Relaxed structures from a DFT study of SiH3 adsorbed on Si-terminated CoSi2(111) precovered with 6.3 CH2CHCH2 per nm²

They can include metastable forms and reference structures, such as a clean host or a free molecule. Learned potentials proposed many of the starting structures, and made any amorphous part.

A slab (C21Co36H38Si73), relaxed in rev-vdW-DF2 with the first 54 atoms held:
168
Lattice="11.3475 0 0 -5.6737 9.8272 0 0 0 30" pbc="T T F"
Si 0 2.184 6
Si 3.783 2.184 6
Si 7.565 2.184 6
Si -1.891 5.46 6
Si 1.891 5.46 6
Si 5.674 5.46 6
Si -3.782 8.735 6
Si 0 8.735 6
Si 3.783 8.735 6
Co 1.891 1.092 6.772
Co 5.674 1.092 6.772
Co 9.456 1.092 6.772
Co 0 4.368 6.772
Co 3.783 4.368 6.772
Co 7.565 4.368 6.772
Co -1.891 7.643 6.772
Co 1.891 7.643 6.772
Co 5.674 7.643 6.772
Si 0 0 7.544
Si 3.783 0 7.544
Si 7.565 0 7.544
Si -1.891 3.276 7.544
Si 1.891 3.276 7.544
Si 5.674 3.276 7.544
Si -3.783 6.552 7.544
Si 0 6.552 7.544
Si 3.783 6.552 7.544
Si 1.891 1.092 9.088
Si 5.674 1.092 9.088
Si 9.456 1.092 9.088
Si 0 4.368 9.088
Si 3.783 4.368 9.088
Si 7.565 4.368 9.088
Si -1.891 7.643 9.088
Si 1.891 7.643 9.088
Si 5.674 7.643 9.088
Co 0 0 9.861
Co 3.783 0 9.861
Co 7.565 0 9.861
Co -1.891 3.276 9.861
Co 1.891 3.276 9.861
Co 5.674 3.276 9.861
Co -3.783 6.552 9.861
Co 0 6.552 9.861
Co 3.783 6.552 9.861
Si 0 2.184 10.633
Si 3.783 2.184 10.633
Si 7.565 2.184 10.633
Si -1.891 5.46 10.633
Si 1.891 5.46 10.633
Si 5.674 5.46 10.633
Si -3.782 8.735 10.633
Si 0 8.735 10.633
Si 3.783 8.735 10.633
Si 1.879 3.256 12.138
Si 5.67 3.254 12.131
Si 9.455 3.27 12.145
Si -3.771 6.536 12.143
Si -0.019 6.52 12.148
Si 3.777 6.534 12.136
Si -1.912 9.79 12.144
Si 1.903 9.814 12.13
Si 5.68 9.805 12.146
Co -0.021 8.702 12.95
Co 3.754 2.149 13
Co -0.02 2.168 13.028
Co 7.548 2.157 13.015
Co 1.868 5.43 13.023
Co 5.655 5.433 13.009
Co 3.764 8.718 13.02
Co -1.907 5.456 13.066
Co -3.785 8.694 13.064
Si 1.875 1.069 13.549
Si 5.664 1.061 13.499
Si 3.774 4.345 13.529
Si 7.556 4.347 13.537
Si 1.881 7.633 13.517
Si 5.658 7.626 13.538
Si 9.452 1.081 13.559
Si -0.012 4.36 13.576
Si -1.862 7.648 13.655
Si 4.515 2.577 15.238
Si 0.642 9.069 15.239
Si 0.744 2.606 15.303
Si 8.281 2.557 15.312
Si 6.376 5.834 15.282
Si 2.652 5.863 15.266
Si 4.496 9.161 15.323
Si -1.196 5.866 15.363
Si -3.096 9.114 15.353
Co 6.411 1.443 15.562
Co 2.637 1.484 15.6
Co 10.213 1.518 15.631
Co 4.519 4.746 15.605
Co 8.282 4.744 15.603
Co 0.759 4.804 15.646
Co 6.37 8.025 15.609
Co 2.61 8.073 15.589
Co -1.218 8.04 15.96
Si 4.527 0.49 16.582
Si -1.158 3.687 16.627
Si 2.654 3.665 16.618
Si 6.378 3.652 16.629
Si 0.799 6.923 16.591
Si 4.485 6.972 16.624
Si 0.726 0.44 16.653
Si 8.26 0.413 16.666
Si -3.197 6.901 16.681
C -0.885 8.299 18.038
C 0.456 7.647 18.308
H 3.838 5.628 18.449
H 1.242 8.399 18.414
C -1.048 9.774 18.389
H 6.096 2.147 18.451
H 1.672 2.561 18.489
C 6.487 3.178 18.501
C 2.529 3.262 18.487
H 7.195 5.599 18.457
C -3.332 6.332 18.531
C 4.423 6.565 18.502
H -1.678 7.719 18.497
H 5.871 8.81 18.456
H -3.786 9.282 18.516
C -4.809 9.69 18.503
C 8.717 0.577 18.557
H 9.238 1.547 18.58
H -2.417 5.734 18.631
H 3.84 9.64 18.608
H 7.563 3.077 18.695
H 3.393 2.637 18.772
H 5.431 6.252 18.802
H 3.689 0.141 18.929
H 5.456 0.371 18.969
Si -0.973 3.888 18.967
H 1.712 5.21 19.131
H 0.463 6.992 19.193
H -0.5 5.254 19.322
H 2.793 7.772 19.32
H -0.029 2.899 19.534
H 4.725 3.999 19.522
C 2.265 4.336 19.491
C 3.797 7.413 19.546
C 5.802 3.875 19.62
H 9.092 3.719 19.704
C 7.874 0.443 19.788
C 0.587 0.575 19.778
C -3.522 7.139 19.768
H 6.858 7.624 19.893
H 1.511 9.426 19.857
H -0.46 0.812 19.979
H 2.546 0.602 20.624
C 1.485 0.843 20.734
H -1.645 6.794 20.722
C 2.602 4.288 20.785
C 6.368 4.306 20.753
C -2.631 7.264 20.761
C 4.3 7.686 20.756
C 7.968 1.222 20.871
H 8.649 2.073 20.921
H 7.44 4.238 20.94
H 5.276 7.32 21.078
H 3.151 3.44 21.203
H 5.759 4.767 21.534
H 2.353 5.104 21.465
H 3.739 8.294 21.469
H 1.185 1.325 21.666
H -2.87 7.844 21.654
H 7.353 1.032 21.752

A slab (C21Co36H38Si73), relaxed in rev-vdW-DF2 with the first 54 atoms held:
168
Lattice="11.3475 0 0 -5.6737 9.8272 0 0 0 30" pbc="T T F"
Si 0 2.184 6
Si 3.783 2.184 6
Si 7.565 2.184 6
Si -1.891 5.46 6
Si 1.891 5.46 6
Si 5.674 5.46 6
Si -3.782 8.735 6
Si 0 8.735 6
Si 3.783 8.735 6
Co 1.891 1.092 6.772
Co 5.674 1.092 6.772
Co 9.456 1.092 6.772
Co 0 4.368 6.772
Co 3.783 4.368 6.772
Co 7.565 4.368 6.772
Co -1.891 7.643 6.772
Co 1.891 7.643 6.772
Co 5.674 7.643 6.772
Si 0 0 7.544
Si 3.783 0 7.544
Si 7.565 0 7.544
Si -1.891 3.276 7.544
Si 1.891 3.276 7.544
Si 5.674 3.276 7.544
Si -3.783 6.552 7.544
Si 0 6.552 7.544
Si 3.783 6.552 7.544
Si 1.891 1.092 9.088
Si 5.674 1.092 9.088
Si 9.456 1.092 9.088
Si 0 4.368 9.088
Si 3.783 4.368 9.088
Si 7.565 4.368 9.088
Si -1.891 7.643 9.088
Si 1.891 7.643 9.088
Si 5.674 7.643 9.088
Co 0 0 9.861
Co 3.783 0 9.861
Co 7.565 0 9.861
Co -1.891 3.276 9.861
Co 1.891 3.276 9.861
Co 5.674 3.276 9.861
Co -3.783 6.552 9.861
Co 0 6.552 9.861
Co 3.783 6.552 9.861
Si 0 2.184 10.633
Si 3.783 2.184 10.633
Si 7.565 2.184 10.633
Si -1.891 5.46 10.633
Si 1.891 5.46 10.633
Si 5.674 5.46 10.633
Si -3.782 8.735 10.633
Si 0 8.735 10.633
Si 3.783 8.735 10.633
Si 5.647 3.245 12.133
Si 3.802 6.549 12.127
Si 1.89 9.805 12.126
Si 0.009 0 12.16
Si 1.854 3.242 12.164
Si -1.876 3.282 12.152
Si -3.743 6.533 12.161
Si -0.035 6.499 12.17
Si -1.927 9.783 12.153
Co 1.9 5.44 12.889
Co -0.035 8.695 12.919
Co 3.724 2.135 13.004
Co 7.517 2.144 12.979
Co 5.655 5.424 12.997
Co 3.757 8.715 13.014
Co -0.033 2.211 13.105
Co -3.792 8.691 13.077
Co -1.866 5.425 13.152
Si 5.637 1.046 13.505
Si 9.433 1.074 13.526
Si 3.755 4.346 13.509
Si 7.548 4.34 13.502
Si 1.861 7.612 13.485
Si 5.65 7.618 13.523
Si 1.86 1.063 13.605
Si -1.855 7.648 13.692
Si 0.116 4.423 13.768
Si 8.131 2.502 15.221
Si 4.417 2.556 15.245
Si 2.424 5.737 15.245
Si 0.556 9.038 15.242
Si 6.29 5.798 15.278
Si 4.401 9.096 15.314
Si 0.66 2.529 15.391
Si -1.24 5.817 15.431
Si -3.13 9.062 15.395
Co 6.294 1.409 15.603
Co 10.089 1.476 15.62
Co 4.403 4.742 15.607
Co 8.198 4.715 15.59
Co 2.508 7.994 15.565
Co 6.299 7.996 15.608
Co 2.563 1.455 15.706
Co -1.255 7.96 16.011
Co 0.623 4.679 16.189
Si -1.411 3.579 16.471
Si 0.646 0.334 16.649
Si 4.466 0.433 16.644
Si 8.221 0.379 16.633
Si 6.296 3.603 16.591
Si 4.392 6.894 16.595
Si 2.636 3.626 16.739
Si -3.255 6.83 16.672
Si 0.771 6.945 16.698
H -1.532 3.654 18.071
C -0.921 8.108 18.083
Si 0.134 4.119 18.283
H 7.697 3.175 18.442
H 2.911 6.627 18.407
C -1.222 9.553 18.422
C 0.346 0.079 18.532
C 6.668 3.579 18.479
H 4.188 3.966 18.505
H 6.618 6.52 18.545
C 3.931 7.051 18.466
H -1.666 7.439 18.492
C 0.437 7.552 18.455
C 8.064 0.479 18.572
C 3.179 3.536 18.599
C -3.679 6.859 18.558
H 3.785 8.128 18.631
H 10.742 0.619 18.673
H 7.016 0.802 18.682
H 5.78 8.846 18.69
H 0.357 2.749 18.805
H 6.784 4.624 18.779
H 1.145 8.321 18.755
H -2.243 9.661 18.816
H 3.328 2.478 18.853
H -3.726 7.916 18.858
H 9.403 2.204 19.043
H 2.427 9.289 18.98
H 5.15 0.144 19.16
H 5.401 1.939 19.271
H -2.655 5.049 19.324
H 0.372 6.805 19.259
H 1.805 1.499 19.37
H -0.339 4.977 19.408
C 8.913 1.328 19.47
H 2.203 5.297 19.512
C 1.286 0.563 19.579
C 5.924 2.853 19.551
H 4.958 5.427 19.59
C -2.905 6.083 19.575
C 4.629 6.467 19.647
C 2.47 4.25 19.693
C 9.068 1.103 20.779
C 5.904 3.232 20.833
C -2.503 6.549 20.765
C 4.8 7.114 20.806
C -4.187 9.806 20.767
C 2.218 3.759 20.914
H 4.467 8.147 20.938
H -4.685 8.875 21.041
H -2.7 7.576 21.078
H 2.496 2.742 21.196
H 6.416 4.138 21.172
H 8.596 0.249 21.276
H 9.675 1.765 21.399
H 2.168 0.413 21.503
H -1.942 5.914 21.454
H 5.381 2.644 21.59
H 1.714 4.362 21.671
H 5.276 6.628 21.66

A slab (C21Co36H38Si73), relaxed in rev-vdW-DF2 with the first 54 atoms held:
168
Lattice="11.3475 0 0 -5.6737 9.8272 0 0 0 30" pbc="T T F"
Si 0 2.184 6
Si 3.783 2.184 6
Si 7.565 2.184 6
Si -1.891 5.46 6
Si 1.891 5.46 6
Si 5.674 5.46 6
Si -3.782 8.735 6
Si 0 8.735 6
Si 3.783 8.735 6
Co 1.891 1.092 6.772
Co 5.674 1.092 6.772
Co 9.456 1.092 6.772
Co 0 4.368 6.772
Co 3.783 4.368 6.772
Co 7.565 4.368 6.772
Co -1.891 7.643 6.772
Co 1.891 7.643 6.772
Co 5.674 7.643 6.772
Si 0 0 7.544
Si 3.783 0 7.544
Si 7.565 0 7.544
Si -1.891 3.276 7.544
Si 1.891 3.276 7.544
Si 5.674 3.276 7.544
Si -3.783 6.552 7.544
Si 0 6.552 7.544
Si 3.783 6.552 7.544
Si 1.891 1.092 9.088
Si 5.674 1.092 9.088
Si 9.456 1.092 9.088
Si 0 4.368 9.088
Si 3.783 4.368 9.088
Si 7.565 4.368 9.088
Si -1.891 7.643 9.088
Si 1.891 7.643 9.088
Si 5.674 7.643 9.088
Co 0 0 9.861
Co 3.783 0 9.861
Co 7.565 0 9.861
Co -1.891 3.276 9.861
Co 1.891 3.276 9.861
Co 5.674 3.276 9.861
Co -3.783 6.552 9.861
Co 0 6.552 9.861
Co 3.783 6.552 9.861
Si 0 2.184 10.633
Si 3.783 2.184 10.633
Si 7.565 2.184 10.633
Si -1.891 5.46 10.633
Si 1.891 5.46 10.633
Si 5.674 5.46 10.633
Si -3.782 8.735 10.633
Si 0 8.735 10.633
Si 3.783 8.735 10.633
Si 1.879 3.26 12.144
Si 5.666 3.252 12.134
Si 9.46 3.265 12.136
Si -0.011 6.523 12.148
Si 3.786 6.529 12.138
Si 7.576 6.522 12.143
Si -1.902 9.801 12.136
Si 1.881 9.803 12.131
Si 5.673 9.82 12.138
Co 3.758 2.153 13.008
Co 7.543 2.155 13.001
Co 1.876 5.436 13.022
Co 5.664 5.424 13.02
Co -3.804 8.707 13.014
Co -0.028 8.706 13.011
Co 3.763 8.711 12.999
Co -0.02 2.189 13.052
Co -1.891 5.425 13.064
Si 1.877 1.072 13.543
Si 5.665 1.072 13.537
Si 9.449 1.071 13.521
Si 3.781 4.349 13.544
Si 7.565 4.345 13.548
Si 1.884 7.63 13.531
Si 5.665 7.62 13.531
Si 0.021 4.381 13.631
Si -1.904 7.626 13.566
Si 0.735 2.612 15.295
Si 4.531 2.562 15.262
Si 8.277 2.551 15.255
Si 6.427 5.839 15.309
Si 2.628 5.868 15.304
Si 0.714 9.142 15.266
Si 4.527 9.123 15.285
Si -3.072 9.152 15.32
Si -1.146 5.874 15.362
Co 2.633 1.518 15.592
Co 6.412 1.489 15.618
Co 10.214 1.493 15.575
Co 8.328 4.747 15.626
Co 4.535 4.765 15.616
Co 6.418 8.04 15.584
Co -1.165 8.07 15.631
Co 2.631 8.072 15.583
Co 0.763 4.804 15.883
Si 0.731 0.442 16.643
Si 8.323 0.408 16.603
Si -1.244 3.616 16.588
Si 2.725 3.645 16.593
Si 6.399 3.644 16.65
Si 4.56 6.944 16.602
Si -3.042 6.957 16.626
Si 4.515 0.405 16.659
Si 0.783 7.079 16.668
C 0.762 4.41 17.988
C -0.427 3.527 18.289
H -0.128 2.482 18.395
C 2.144 3.897 18.372
H 0.591 5.391 18.414
H 3.07 6.829 18.404
H 0.355 8.585 18.434
C 6.558 3.925 18.54
H 6.491 5.024 18.525
H 6.898 6.689 18.544
C -3.377 6.95 18.501
C 4.118 7.175 18.454
C 0.465 7.493 18.543
C 0.892 0.1 18.555
C 4.373 0.784 18.551
H 3.456 1.4 18.567
H 4.06 8.267 18.565
H 6.056 8.951 18.609
H -3.706 9.722 18.639
H 5.198 1.484 18.741
H -0.553 7.097 18.699
H 7.598 3.697 18.809
Si 8.256 0.753 18.927
H 2.727 4.681 18.878
H -3.381 7.983 18.858
H 2.113 3.002 19.01
H -2.208 5.162 19.045
H 8.752 2.13 19.224
H -0.964 3.809 19.206
H 4.575 3.419 19.408
H -1.891 8.671 19.443
H 6.88 0.627 19.462
C -2.618 6.087 19.45
C 5.644 3.48 19.632
C 0.473 0.906 19.738
H 4.637 5.472 19.734
C 4.728 6.556 19.655
C -1.365 9.599 19.651
H -0.594 1.103 19.843
C 1.295 7.241 19.759
H 3.424 9.671 19.76
H 2.08 7.974 19.958
H 0.358 5.504 20.578
H 2.354 1.121 20.725
C 1.28 1.319 20.724
C 1.127 6.273 20.669
C 5.285 7.199 20.689
H 5.402 8.285 20.72
C -2.467 6.353 20.752
C 6.05 3.264 20.889
C -0.848 9.739 20.877
H 5.384 0.799 21.175
H 7.104 3.333 21.168
H -2.875 7.262 21.203
H -1.933 5.672 21.417
H 1.775 6.222 21.546
H 5.659 6.638 21.548
H 0.874 1.861 21.581
H -0.956 8.943 21.615
H 5.339 3.024 21.681

A slab (C21Co36H38Si73), relaxed in rev-vdW-DF2 with the first 54 atoms held:
168
Lattice="11.3475 0 0 -5.6737 9.8272 0 0 0 30" pbc="T T F"
Si 0 2.184 6
Si 3.783 2.184 6
Si 7.565 2.184 6
Si -1.891 5.46 6
Si 1.891 5.46 6
Si 5.674 5.46 6
Si -3.782 8.735 6
Si 0 8.735 6
Si 3.783 8.735 6
Co 1.891 1.092 6.772
Co 5.674 1.092 6.772
Co 9.456 1.092 6.772
Co 0 4.368 6.772
Co 3.783 4.368 6.772
Co 7.565 4.368 6.772
Co -1.891 7.643 6.772
Co 1.891 7.643 6.772
Co 5.674 7.643 6.772
Si 0 0 7.544
Si 3.783 0 7.544
Si 7.565 0 7.544
Si -1.891 3.276 7.544
Si 1.891 3.276 7.544
Si 5.674 3.276 7.544
Si -3.783 6.552 7.544
Si 0 6.552 7.544
Si 3.783 6.552 7.544
Si 1.891 1.092 9.088
Si 5.674 1.092 9.088
Si 9.456 1.092 9.088
Si 0 4.368 9.088
Si 3.783 4.368 9.088
Si 7.565 4.368 9.088
Si -1.891 7.643 9.088
Si 1.891 7.643 9.088
Si 5.674 7.643 9.088
Co 0 0 9.861
Co 3.783 0 9.861
Co 7.565 0 9.861
Co -1.891 3.276 9.861
Co 1.891 3.276 9.861
Co 5.674 3.276 9.861
Co -3.783 6.552 9.861
Co 0 6.552 9.861
Co 3.783 6.552 9.861
Si 0 2.184 10.633
Si 3.783 2.184 10.633
Si 7.565 2.184 10.633
Si -1.891 5.46 10.633
Si 1.891 5.46 10.633
Si 5.674 5.46 10.633
Si -3.782 8.735 10.633
Si 0 8.735 10.633
Si 3.783 8.735 10.633
Si 5.66 3.248 12.135
Si -1.884 3.265 12.133
Si 1.881 3.259 12.146
Si -0.012 6.526 12.148
Si 3.784 6.53 12.137
Si 7.575 6.525 12.141
Si -5.671 9.822 12.138
Si -1.902 9.803 12.139
Si 1.88 9.801 12.131
Co 3.757 2.151 13.018
Co 7.541 2.151 12.991
Co 1.875 5.439 13.018
Co 5.658 5.423 13.012
Co -3.803 8.707 13.018
Co -0.028 8.708 13.015
Co 3.766 8.711 12.998
Co -0.017 2.193 13.056
Co -1.893 5.424 13.059
Si 9.45 1.072 13.51
Si 3.776 4.348 13.547
Si 7.561 4.34 13.527
Si 1.885 7.632 13.531
Si 5.667 7.619 13.53
Si 1.877 1.072 13.555
Si 5.664 1.075 13.555
Si 0.021 4.387 13.634
Si -1.903 7.626 13.566
Si 8.264 2.539 15.243
Si 0.735 2.627 15.304
Si 4.518 2.557 15.288
Si 6.414 5.825 15.285
Si 2.622 5.872 15.305
Si -3.072 9.143 15.33
Si 0.716 9.142 15.267
Si 4.536 9.122 15.277
Si -1.156 5.878 15.356
Co 2.621 1.513 15.613
Co 10.216 1.496 15.56
Co 8.324 4.737 15.596
Co 4.522 4.764 15.619
Co 6.421 8.023 15.592
Co -1.16 8.067 15.632
Co 2.639 8.073 15.579
Co 6.396 1.485 15.651
Co 0.752 4.83 15.903
Si 0.721 0.436 16.64
Si 8.336 0.406 16.58
Si -1.256 3.616 16.574
Si 2.707 3.655 16.605
Si 6.409 3.665 16.634
Si -3.073 6.91 16.61
Si 4.568 6.945 16.609
Si 4.49 0.38 16.709
Si 0.785 7.1 16.69
C 0.727 4.469 18.003
C -0.454 3.565 18.281
H -0.129 2.529 18.406
C 2.108 3.943 18.379
H 3.117 6.672 18.424
H 0.647 8.747 18.387
C 0.845 0.069 18.548
C 6.567 4.006 18.511
H 6.541 5.112 18.478
H 0.558 5.442 18.458
C -3.132 7.044 18.514
C 4.106 7.165 18.46
H 3.89 8.241 18.527
C 4.322 0.795 18.622
H 3.444 1.462 18.566
C 0.553 7.659 18.553
H -2.658 8.033 18.61
H 5.96 8.948 18.599
H -3.77 9.629 18.632
H -0.516 7.491 18.729
H 5.19 1.451 18.765
H 7.589 3.751 18.82
Si 8.274 0.85 18.876
H 2.703 4.721 18.88
H 7.179 7.167 18.861
H 2.068 3.057 19.028
H -1.424 5.756 19.005
H 8.877 2.187 19.137
H 4.523 3.593 19.247
H -1.039 3.841 19.168
H 6.877 0.913 19.346
C -2.386 6.099 19.386
C 5.579 3.555 19.531
C 0.438 0.91 19.709
C 4.784 6.697 19.695
H 10.714 1.083 19.814
H 4.918 5.621 19.807
C 1.33 7.303 19.781
C -1.514 9.745 19.822
H 3.297 9.724 19.791
H -2.459 9.205 19.912
H 2.222 7.901 19.97
C -2.781 5.682 20.592
H 0.132 5.756 20.65
H 2.306 1.265 20.698
C 1.224 1.402 20.676
C 1.017 6.391 20.711
C 5.133 7.468 20.734
H 5.015 8.553 20.736
C 5.89 3.176 20.776
H 5.94 0.305 20.946
C -0.696 9.627 20.876
H 7.608 5.985 21.018
H 6.928 3.126 21.115
H -2.164 5.008 21.191
H 0.786 1.97 21.5
H 5.117 2.889 21.491
H 1.654 6.261 21.588
H 5.559 7.024 21.636
H -0.977 8.988 21.714

A slab (C21Co36H38Si73), relaxed in rev-vdW-DF2 with the first 54 atoms held:
168
Lattice="11.3475 0 0 -5.6737 9.8272 0 0 0 30" pbc="T T F"
Si 0 2.184 6
Si 3.783 2.184 6
Si 7.565 2.184 6
Si -1.891 5.46 6
Si 1.891 5.46 6
Si 5.674 5.46 6
Si -3.782 8.735 6
Si 0 8.735 6
Si 3.783 8.735 6
Co 1.891 1.092 6.772
Co 5.674 1.092 6.772
Co 9.456 1.092 6.772
Co 0 4.368 6.772
Co 3.783 4.368 6.772
Co 7.565 4.368 6.772
Co -1.891 7.643 6.772
Co 1.891 7.643 6.772
Co 5.674 7.643 6.772
Si 0 0 7.544
Si 3.783 0 7.544
Si 7.565 0 7.544
Si -1.891 3.276 7.544
Si 1.891 3.276 7.544
Si 5.674 3.276 7.544
Si -3.783 6.552 7.544
Si 0 6.552 7.544
Si 3.783 6.552 7.544
Si 1.891 1.092 9.088
Si 5.674 1.092 9.088
Si 9.456 1.092 9.088
Si 0 4.368 9.088
Si 3.783 4.368 9.088
Si 7.565 4.368 9.088
Si -1.891 7.643 9.088
Si 1.891 7.643 9.088
Si 5.674 7.643 9.088
Co 0 0 9.861
Co 3.783 0 9.861
Co 7.565 0 9.861
Co -1.891 3.276 9.861
Co 1.891 3.276 9.861
Co 5.674 3.276 9.861
Co -3.783 6.552 9.861
Co 0 6.552 9.861
Co 3.783 6.552 9.861
Si 0 2.184 10.633
Si 3.783 2.184 10.633
Si 7.565 2.184 10.633
Si -1.891 5.46 10.633
Si 1.891 5.46 10.633
Si 5.674 5.46 10.633
Si -3.782 8.735 10.633
Si 0 8.735 10.633
Si 3.783 8.735 10.633
Si 5.649 3.248 12.133
Si 3.801 6.544 12.131
Si 1.899 9.802 12.124
Si 1.85 3.246 12.163
Si -1.875 3.286 12.158
Si -3.736 6.53 12.167
Si -0.04 6.494 12.175
Si -5.668 9.822 12.164
Si -1.929 9.779 12.151
Co 1.897 5.434 12.891
Co -0.028 8.696 12.889
Co 3.72 2.14 12.998
Co 7.525 2.14 12.982
Co 5.656 5.425 13.004
Co 3.754 8.707 13.019
Co -0.036 2.215 13.11
Co -3.785 8.684 13.08
Co -1.867 5.431 13.176
Si 5.633 1.038 13.474
Si 9.439 1.066 13.541
Si 7.547 4.333 13.511
Si 3.752 4.354 13.523
Si 1.853 7.607 13.488
Si 5.652 7.619 13.534
Si 1.853 1.061 13.583
Si -1.828 7.661 13.735
Si 0.113 4.436 13.796
Si 8.148 2.468 15.227
Si 4.439 2.567 15.22
Si 0.477 8.98 15.224
Si 2.382 5.717 15.262
Si 6.287 5.792 15.284
Si 4.372 9.055 15.334
Si 0.646 2.541 15.389
Si -3.163 9.081 15.39
Si -1.278 5.815 15.48
Co 6.296 1.381 15.554
Co 8.18 4.673 15.604
Co 4.389 4.75 15.636
Co 2.459 7.964 15.585
Co 6.289 7.996 15.626
Co 10.105 1.425 15.652
Co 2.573 1.477 15.652
Co -1.344 7.96 16.106
Co 0.583 4.675 16.224
Si -1.431 3.54 16.522
Si 8.15 0.329 16.597
Si 4.46 0.454 16.592
Si 6.288 3.574 16.606
Si 4.379 6.888 16.619
Si 0.67 0.391 16.694
Si 2.626 3.602 16.706
Si -3.285 6.799 16.701
Si 0.714 6.951 16.754
H -1.533 3.421 18.092
C -1.059 8.233 18.162
H 7.538 2.618 18.348
Si 0.158 4.058 18.324
H 6.638 5.955 18.395
H -3.718 9.19 18.407
C -1.101 9.73 18.4
C 8.123 0.336 18.533
C 6.717 3.34 18.483
C 7.552 6.557 18.542
H 2.963 7.076 18.523
C 4.06 7.217 18.496
C 0.237 7.517 18.519
C 3.057 3.46 18.573
H 4.142 3.641 18.566
H 4.197 8.302 18.607
C -4.669 9.721 18.552
H 0.447 2.664 18.736
H -1.896 7.741 18.653
H 5.92 8.929 18.678
H 10.171 1.087 18.753
H 7.213 4.256 18.799
H 2.512 9.101 18.803
H 5.461 0.26 18.928
H 7.141 0.673 18.886
H 2.896 2.431 18.93
H 3.69 0.229 18.962
H -4.158 7.496 18.964
H 0.972 8.169 19.005
H -2.396 4.985 19.212
H 2.393 5.482 19.151
H 0.042 6.67 19.192
C 9.201 1.073 19.253
H 5.229 2.002 19.447
H -0.463 4.806 19.448
C 2.416 4.442 19.483
C -2.899 5.901 19.53
C 5.856 2.877 19.607
H 4.811 5.444 19.613
C 4.674 6.527 19.669
C 1.078 0.627 19.852
H 0.28 1.327 20.096
C 9.05 1.705 20.423
C 1.926 4.171 20.706
H -2.87 9.496 20.677
C 1.991 0.388 20.804
C 5.846 3.437 20.825
C -2.675 6.335 20.777
C 5.009 7.152 20.803
H 8.088 1.747 20.937
H 9.883 2.229 20.899
H 4.89 8.232 20.925
H 1.94 3.157 21.109
H 6.461 4.309 21.061
H -3.153 7.238 21.165
H 1.484 4.957 21.322
H -2.006 5.794 21.45
H 5.218 3.034 21.624
H 5.421 6.6 21.65
H 1.94 0.894 21.771
